Relaxed structures: R-3m RbHoSe2(0001) on Fm-3m BaF2(111)

2 cells of RbHoSe2(0001) on 2 of BaF2(111), with [11-20] along [10-1]; the film is strained by +4.2% and +4.2% in the plane and −3.6% along its normal. The learned potential PET-MAD placed the film on the substrate, for up to three pairs of terminations. DFT then relaxed up to 6 Å on each side of the interface, with the rest of the substrate held and the rest of the film rigid, and the same atoms of each slab alone.

The interface (12 Ba, 24 F, 6 Ho, 6 Rb and 12 Se atoms), relaxed in r2SCAN+rVV10:
60
Lattice="4.3524 0 0 0 7.5386 0 0 0 57.6" pbc="T T F"
F 2.177 3.768 7.015
F 0.001 7.537 7.015
Ba 2.173 1.251 7.84
Ba 4.349 5.02 7.84
F 4.352 2.509 8.748
F 2.175 6.278 8.748
F 2.177 1.258 10.485
F 0.001 5.028 10.485
Ba 4.348 2.512 11.394
Ba 2.172 6.282 11.394
F 0 0 12.295
F 2.176 3.769 12.295
F 0 2.513 14.072
F 2.176 6.282 14.072
Ba 0 0 14.96
Ba 2.176 3.769 14.96
F 2.176 1.256 15.849
F 0 5.026 15.849
F 0 0 17.626
F 2.176 3.769 17.626
Ba 2.176 1.256 18.514
Ba 0 5.026 18.514
F 0 2.513 19.403
F 2.176 6.282 19.403
F 2.176 1.256 21.18
F 0 5.026 21.18
Ba 0 2.537 22.091
Ba 2.176 6.258 22.077
F 0 0.009 22.929
F 2.176 3.758 23.035
F 2.175 6.235 24.73
F 4.351 2.577 24.753
Ba 4.351 0.043 25.505
Ba 2.175 3.728 25.786
F 2.175 1.175 26.299
F 4.351 5.154 26.485
Rb 2.174 6.446 28.19
Se 4.35 0.169 30.134
Se 2.173 3.864 30.067
Ho 2.173 1.426 31.581
Ho 4.35 5.118 31.583
Se 2.173 6.406 33.04
Se 4.349 2.648 33.073
Rb 4.35 0.13 35.416
Rb 2.173 3.899 35.416
Se 2.173 1.388 37.743
Se 4.349 5.158 37.743
Ho 4.35 2.642 39.223
Ho 2.174 6.412 39.223
Se 4.35 0.13 40.703
Se 2.174 3.9 40.703
Rb 2.173 1.386 43.029
Rb 4.35 5.156 43.029
Se 4.349 2.645 45.357
Se 2.173 6.414 45.357
Ho 4.346 0.161 46.851
Ho 2.171 3.875 46.882
Se 2.177 1.39 48.35
Se 4.35 5.158 48.37
Rb 2.175 6.442 50.419

The strained slab of R-3m RbHoSe2(0001) alone (6 Ho, 6 Rb and 12 Se atoms), relaxed in r2SCAN+rVV10:
24
Lattice="4.3524 0 0 0 7.5386 0 0 0 35.84" pbc="T T F"
Rb 2.171 6.397 6.796
Se 4.346 0.136 8.792
Se 2.169 3.903 8.815
Ho 2.169 1.425 10.263
Ho 4.346 5.129 10.301
Se 4.345 2.632 11.763
Se 2.169 6.434 11.756
Rb 4.344 0.136 14.121
Rb 2.167 3.905 14.121
Se 2.167 1.394 16.448
Se 4.343 5.164 16.448
Ho 4.344 2.649 17.928
Ho 2.168 6.418 17.928
Se 4.345 0.137 19.408
Se 2.168 3.906 19.408
Rb 2.167 1.392 21.734
Rb 4.344 5.162 21.734
Se 4.343 2.651 24.062
Se 2.167 6.42 24.062
Ho 4.341 0.167 25.556
Ho 2.165 3.882 25.587
Se 2.171 1.396 27.054
Se 4.344 5.164 27.075
Rb 2.169 6.448 29.124
